Relaxed surfaces of TiV2 (I4/mmm)

Miller indices refer to the conventional cell with roughly a = 3.0 Å, c = 9.2 Å. A slab's termination, or an adsorbate's site, needn't be the most stable one. Unless it was free, the lattice is the bulk crystal's, which may come from another functional.

A (103) slab (7 Ti and 14 V atoms), relaxed in PBEsol:
21
Lattice="3.0341 0 0 -1.5171 6.4841 0 0 0 27.8804" pbc="T T F"
Ti 1.517 4.33 7.546
V 1.517 0.187 7.646
V 0 2.067 7.565
V 1.517 6.472 9.519
V 0 4.442 9.646
Ti 1.517 2.225 9.655
V 1.517 4.316 11.649
Ti 1.517 0.088 11.782
V 0 2.381 11.92
V 1.517 2.191 13.838
Ti 0 4.449 13.94
V 0 0.224 14.043
V 1.517 0.034 15.96
Ti 0 2.327 16.098
V 1.517 4.583 16.232
Ti 0 0.19 18.226
V 0 4.456 18.235
V 1.517 2.427 18.361
V 0 2.228 20.234
V 1.517 0.348 20.316
Ti 1.517 4.569 20.335

A (110) slab (7 Ti and 14 V atoms), relaxed in PBEsol:
21
Lattice="4.2909 0 0 -2.1455 4.6184 0 0 0 27.5728" pbc="T T F"
Ti 0 0 7.393
V 2.145 1.688 7.508
V 0 2.93 7.508
Ti 2.145 0 9.491
V 0 1.63 9.466
V 2.145 2.989 9.466
Ti 0 0 11.635
V 2.145 1.703 11.653
V 0 2.915 11.653
Ti 2.145 0 13.786
V 0 1.689 13.786
V 2.145 2.929 13.786
Ti 0 0 15.938
V 2.145 1.703 15.919
V 0 2.915 15.919
Ti 2.145 0 18.082
V 0 1.63 18.107
V 2.145 2.989 18.107
V 2.145 1.688 20.065
V 0 2.93 20.065
Ti 0 0 20.18

A (101) slab (5 Ti and 10 V atoms), relaxed in PBEsol:
15
Lattice="3.0341 0 0 -1.5171 4.8612 0 0 0 28.0572" pbc="T T F"
V 1.517 1.148 7.619
Ti 1.517 3.914 8.232
V 0 1.814 9.213
V 1.517 0.005 10.126
Ti 1.517 2.891 11.142
V 0 0.803 12.081
V 0 4.078 13.083
Ti 1.517 2.021 14.029
V 1.517 4.824 14.975
V 0 3.238 15.976
Ti 1.517 1.15 16.915
V 1.517 4.036 17.931
V 0 2.227 18.844
Ti 1.517 0.127 19.825
V 1.517 2.893 20.438

A (001) slab (3 Ti and 6 V atoms), relaxed in PBEsol with the first 3 atoms held:
9
Lattice="3.0341 0 0 0 3.0341 0 0 0 26.8636" pbc="T T F"
V 1.517 1.517 11.968
V 0 0 13.204
Ti 1.517 1.517 14.895
V 0 0 7.467
V 1.517 1.517 8.63
Ti 0 0 10.282
V 0 0 16.559
V 1.517 1.517 17.897
Ti 0 0 19.378

A (104) slab (24 Ti and 48 V atoms), relaxed in PBEsol:
72
Lattice="3.0341 0 0 0 30.5035 0 0 0 25.7253" pbc="T T F"
Ti 0 0.173 7.583
V 1.517 2.299 7.934
V 1.517 17.516 8.049
V 0 4.198 8.124
V 0 19.384 8.094
Ti 1.517 6.373 8.359
Ti 1.517 21.637 8.38
V 0 8.653 8.787
V 0 23.916 8.766
V 1.517 10.515 8.93
V 1.517 25.772 8.895
Ti 0 28.068 9.135
Ti 0 12.787 9.189
V 1.517 15.014 9.601
V 1.517 30.309 9.555
V 0 1.869 9.779
V 0 17.117 9.823
Ti 1.517 4.026 10.214
Ti 1.517 19.272 10.195
V 0 6.208 10.491
V 0 21.452 10.479
V 1.517 8.219 10.628
V 1.517 23.478 10.603
Ti 0 10.414 11.03
Ti 0 25.67 11.009
V 1.517 12.631 11.301
V 1.517 27.876 11.295
V 0 14.623 11.437
V 0 29.831 11.46
Ti 1.517 1.594 12.026
Ti 1.517 16.824 12.008
V 1.517 5.769 12.435
V 1.517 21.016 12.416
V 0 3.82 12.473
V 0 19.073 12.472
Ti 0 8.003 12.87
Ti 0 23.266 12.855
V 1.517 10.253 13.309
V 0 12.196 13.253
V 1.517 25.5 13.291
V 0 27.449 13.252
Ti 1.517 14.445 13.717
Ti 1.517 29.674 13.699
V 0 1.437 14.266
V 0 16.646 14.288
V 1.517 3.393 14.43
V 1.517 18.637 14.424
Ti 0 5.599 14.716
Ti 0 20.854 14.695
V 1.517 7.791 15.122
V 1.517 23.05 15.098
V 0 9.817 15.246
V 0 25.061 15.234
Ti 1.517 11.996 15.53
Ti 1.517 27.243 15.511
V 0 14.151 15.902
V 0 29.4 15.946
V 1.517 16.254 16.125
V 1.517 0.96 16.17
Ti 0 18.482 16.536
Ti 0 3.201 16.59
V 1.517 5.497 16.83
V 1.517 20.754 16.795
V 0 22.616 16.938
V 0 7.353 16.959
Ti 1.517 9.632 17.346
Ti 1.517 24.896 17.366
V 0 11.884 17.631
V 0 27.07 17.601
V 1.517 13.753 17.677
V 1.517 28.97 17.791
Ti 0 0.592 18.142

A (307) slab (13 Ti and 26 V atoms), relaxed in PBEsol:
39
Lattice="3.0341 0 0 -1.5171 17.4569 0 0 0 24.6826" pbc="T T F"
Ti 1.517 2.72 7.631
V 0 4.921 7.658
V 0 0.45 7.924
V 0 16.065 8.235
Ti 1.517 13.745 8.411
V 0 11.536 8.719
V 1.517 9.692 8.992
Ti 0 7.443 9.121
V 1.517 5.123 9.37
V 0 3.087 9.681
Ti 1.517 0.887 9.978
V 1.517 16.115 10.117
V 0 14.113 10.492
Ti 1.517 11.917 10.789
V 0 9.674 10.915
V 1.517 7.728 11.276
Ti 0 5.525 11.526
V 1.517 3.184 11.688
V 0 1.339 12.212
Ti 0 16.508 12.341
V 1.517 14.22 12.471
V 0 12.375 12.995
Ti 1.517 10.034 13.157
V 0 7.831 13.407
V 1.517 5.885 13.768
Ti 0 3.642 13.893
V 1.517 1.446 14.19
V 1.517 16.901 14.566
Ti 0 14.672 14.705
V 1.517 12.472 15.002
V 0 10.436 15.313
Ti 1.517 8.116 15.562
V 0 5.867 15.691
V 1.517 4.023 15.964
Ti 0 1.814 16.272
V 0 16.951 16.448
V 1.517 15.109 16.758
V 1.517 10.638 17.025
Ti 0 12.839 17.052

A (321) slab (13 Ti and 26 V atoms), relaxed in PBEsol:
39
Lattice="5.0924 0 0 0.5729 9.9626 0 0 0 25.2877" pbc="T T F"
V 0.771 2.764 7.702
Ti 3.38 3.873 7.736
V 0.928 4.998 8.025
V 3.898 6.371 8.357
Ti 1.502 7.608 8.481
V 4.181 8.706 8.771
V 1.616 0.228 9.109
Ti 4.291 1.417 9.243
V 1.871 2.706 9.618
V 4.753 4.001 9.873
Ti 2.413 5.268 10.171
V 5.095 6.486 10.376
V 2.958 7.848 10.659
Ti 0.589 9.049 10.937
V 2.698 0.29 11.205
V 0.622 1.62 11.535
Ti 3.299 2.878 11.809
V 0.814 4.07 12.127
V 3.958 5.47 12.357
Ti 1.477 6.676 12.644
V 4.089 7.883 12.93
V 2.14 9.282 13.16
Ti 4.174 0.512 13.479
V 1.758 1.771 13.753
V 4.775 3.1 14.082
Ti 2.365 4.304 14.351
V 5.088 5.505 14.628
V 2.951 6.867 14.911
Ti 0.54 8.085 15.117
V 3.293 9.352 15.415
V 0.51 0.684 15.67
Ti 3.182 1.973 16.045
V 0.765 3.162 16.178
V 3.865 4.647 16.516
Ti 1.452 5.744 16.806
V 4.148 6.981 16.931
V 2.026 8.355 17.262
V 1.61 0.626 17.586
Ti 4.666 9.48 17.551

A (105) slab (20 Ti and 40 V atoms), relaxed in PBEsol:
60
Lattice="3.0341 0 0 0 17.7615 0 0 0 30.479" pbc="T T F"
Ti 0 0.122 7.584
V 1.517 2.198 8.151
V 0 11.066 8.243
V 1.517 12.899 8.445
V 0 4.065 8.512
Ti 1.517 6.23 8.943
Ti 0 15.166 8.914
V 1.517 17.326 9.52
V 0 8.417 9.58
V 0 1.591 9.943
V 1.517 10.482 9.964
Ti 0 12.605 10.54
Ti 1.517 3.719 10.572
V 0 5.886 11.057
V 1.517 14.762 11.058
V 1.517 7.822 11.365
V 0 16.672 11.399
Ti 1.517 1.091 12.132
Ti 0 9.957 12.106
V 0 3.305 12.798
V 1.517 12.162 12.779
V 1.517 5.233 13.007
V 0 14.107 12.995
Ti 0 7.387 13.642
Ti 1.517 16.261 13.631
V 0 0.681 14.335
V 1.517 9.562 14.317
V 1.517 2.648 14.608
V 0 11.511 14.6
Ti 0 4.811 15.249
Ti 1.517 13.677 15.231
V 1.517 6.977 15.879
V 0 15.84 15.871
V 1.517 0.046 16.144
V 0 8.926 16.162
Ti 0 2.227 16.848
Ti 1.517 11.101 16.837
V 1.517 4.381 17.484
V 0 13.255 17.472
V 0 6.326 17.7
V 1.517 15.183 17.681
Ti 0 17.396 18.347
Ti 1.517 8.53 18.373
V 1.517 1.816 19.08
V 0 10.666 19.114
V 0 3.725 19.421
V 1.517 12.601 19.422
Ti 1.517 5.883 19.939
Ti 0 14.769 19.907
V 0 8.005 20.515
V 1.517 16.897 20.536
V 1.517 10.071 20.899
V 0 1.162 20.959
Ti 0 12.258 21.536
Ti 1.517 3.322 21.565
V 0 5.589 22.034
V 1.517 14.423 21.967
V 1.517 7.422 22.236
V 0 16.29 22.328
Ti 1.517 0.604 22.895

A (104) slab (24 Ti and 48 V atoms), relaxed in PBEsol:
72
Lattice="3.0341 0 0 0 30.5035 0 0 0 25.7894" pbc="T T F"
V 0 3.939 7.586
V 1.517 5.808 7.672
Ti 0 8.072 8.01
Ti 0 23.345 8.025
V 1.517 10.315 8.414
V 1.517 25.483 8.359
V 0 27.392 8.5
V 0 12.166 8.61
Ti 1.517 29.613 8.7
Ti 1.517 14.389 8.899
V 0 1.366 9.125
V 1.517 3.494 9.334
V 0 16.684 9.334
V 1.517 18.53 9.466
Ti 0 20.772 9.643
Ti 0 5.658 9.761
V 1.517 22.998 9.999
V 1.517 7.853 10.107
V 0 25.083 10.188
V 0 9.85 10.28
Ti 1.517 27.268 10.583
Ti 1.517 12.021 10.715
V 0 29.481 10.822
V 1.517 0.95 10.945
V 0 14.201 10.997
V 1.517 16.246 11.159
Ti 0 3.138 11.51
Ti 0 18.445 11.594
V 1.517 20.634 11.845
V 0 22.55 11.913
V 1.517 5.404 11.995
V 0 7.418 12.044
Ti 1.517 24.826 12.405
Ti 1.517 9.635 12.541
V 1.517 29.008 12.803
V 1.517 13.787 12.931
V 0 27.08 12.858
V 0 11.859 12.986
Ti 0 0.728 13.248
Ti 0 16.041 13.384
V 1.517 2.945 13.745
V 0 4.959 13.794
V 1.517 18.317 13.876
V 0 20.233 13.945
Ti 1.517 22.422 14.195
Ti 1.517 7.225 14.28
V 0 24.621 14.631
V 0 9.413 14.845
V 1.517 26.666 14.792
V 1.517 11.386 14.967
Ti 0 28.846 15.075
Ti 0 13.599 15.206
V 1.517 0.514 15.509
V 1.517 15.784 15.601
V 0 2.511 15.683
V 0 17.869 15.791
Ti 1.517 4.706 16.029
Ti 1.517 20.095 16.146
V 0 22.337 16.324
V 0 6.869 16.455
V 1.517 24.183 16.455
V 1.517 8.997 16.664
Ti 0 26.478 16.891
Ti 0 11.254 17.09
V 1.517 28.701 17.18
V 1.517 13.475 17.29
V 0 0.049 17.375
V 0 15.384 17.43
Ti 1.517 2.292 17.779
Ti 1.517 17.521 17.765
V 0 4.556 18.117
V 1.517 6.424 18.204

A (217) slab (11 Ti and 22 V atoms), relaxed in PBEsol:
33
Lattice="6.6592 0 0 -0.6912 6.7493 0 0 0 24.5724" pbc="T T F"
V 4.786 0.169 7.533
Ti 1.237 6.431 7.747
V 5.235 5.332 8.007
V 2.906 4.487 8.336
Ti 0.409 3.4 8.503
V 4.534 2.503 8.844
V 2.356 1.596 9.303
Ti 6.493 0.729 9.461
V 3.224 6.457 9.743
V 0.848 5.524 10.092
Ti 5.003 4.569 10.448
V 2.469 3.649 10.558
V 0.201 2.789 11.087
Ti 4.336 1.807 11.374
V 1.77 0.861 11.547
V 5.504 6.695 12.099
Ti 2.95 5.758 12.286
V 0.396 4.821 12.473
V 4.821 3.906 13.025
Ti 2.255 2.96 13.199
V 6.39 1.978 13.485
V 4.122 1.118 14.014
Ti 1.588 0.198 14.124
V 5.052 5.993 14.481
V 2.676 5.059 14.829
Ti 0.098 4.038 15.111
V 4.235 3.171 15.269
V 2.057 2.264 15.729
Ti 6.182 1.367 16.069
V 3.685 0.281 16.236
V 0.665 6.185 16.566
Ti 4.663 5.086 16.826
V 1.805 4.598 17.039

A (107) slab (10 Ti and 20 V atoms), relaxed in PBEsol:
30
Lattice="3.0341 0 0 -1.5171 11.5803 0 0 0 26.1182" pbc="T T F"
V 0 2.477 7.599
Ti 0 9.261 7.784
V 1.517 4.273 8.044
V 1.517 11.256 8.579
Ti 0 6.433 8.806
V 1.517 1.676 9.225
V 1.517 8.531 9.657
Ti 0 3.699 10.084
V 0 10.445 10.291
V 1.517 5.771 10.882
Ti 0 0.853 11.284
V 0 7.606 11.477
V 1.517 2.967 12.234
Ti 1.517 9.669 12.481
V 0 4.899 12.713
V 1.517 0.137 13.406
Ti 1.517 6.947 13.637
V 0 2.069 13.884
V 0 9.01 14.641
Ti 1.517 4.182 14.835
V 1.517 10.845 15.237
V 0 6.171 15.827
Ti 1.517 1.337 16.034
V 1.517 8.085 16.461
V 0 3.36 16.893
Ti 0 10.183 17.312
V 1.517 5.36 17.539
V 0 0.763 18.074
Ti 0 7.356 18.334
V 1.517 2.559 18.519

A (104) slab (12 Ti and 24 V atoms), relaxed in PBEsol with the first 15 atoms held:
36
Lattice="3.0341 0 0 0 15.2517 0 0 0 25.298" pbc="T T F"
Ti 1.517 12.013 10.598
V 0 14.244 11.025
V 1.517 0.948 11.089
Ti 0 3.18 11.517
V 1.517 5.411 11.944
V 0 7.367 12.008
Ti 1.517 9.598 12.435
V 0 11.83 12.863
V 1.517 13.785 12.927
Ti 0 0.765 13.354
V 1.517 2.997 13.781
V 0 4.952 13.845
Ti 1.517 7.184 14.273
V 0 9.416 14.7
V 1.517 11.371 14.764
V 0 3.857 7.576
V 1.517 5.728 7.619
Ti 0 8.009 7.939
V 1.517 10.256 8.337
V 0 12.117 8.516
Ti 1.517 14.392 8.846
V 0 1.332 9.234
V 1.517 3.453 9.339
Ti 0 5.63 9.71
V 1.517 7.809 10.046
V 0 9.823 10.192
Ti 0 13.564 15.138
V 1.517 0.499 15.56
V 0 2.577 15.729
Ti 1.517 4.797 16.07
V 0 7.084 16.379
V 1.517 8.942 16.534
Ti 0 11.22 16.949
V 1.517 13.418 17.216
V 0 0.079 17.392
Ti 1.517 2.233 17.71
